Relaxed surfaces of Sc3NZr (P63/mmc)

Miller indices refer to the conventional cell with roughly a = 3.2 Å, c = 42.3 Å. A slab's termination, or an adsorbate's site, needn't be the most stable one. Unless it was free, the lattice is the bulk crystal's, which may come from another functional.

A (0001) slab (4 N, 12 Sc and 4 Zr atoms, net moment 0.1 μB), relaxed in r2SCAN with the first 14 atoms held:
20
Lattice="3.226 0 0 -1.613 2.7938 0 0 0 54.5312" pbc="T T F"
Sc 0 0 12.724
Zr 1.613 0.931 15.347
Sc 0 0 17.948
Sc 1.613 0.931 20.82
N 0 1.863 21.999
Sc 0 0 23.325
N 1.613 0.931 24.65
Sc 0 1.863 25.829
Sc 0 0 28.702
Zr 0 1.863 31.302
Sc 0 0 33.926
Zr 0 1.863 36.549
Sc 0 0 39.15
Sc 0 1.863 42.022
Sc 0 0 7.554
Zr 1.613 0.931 10.054
N 1.613 0.931 43.218
Sc 0 0 44.51
N 0 1.863 45.885
Sc 1.613 0.931 46.994
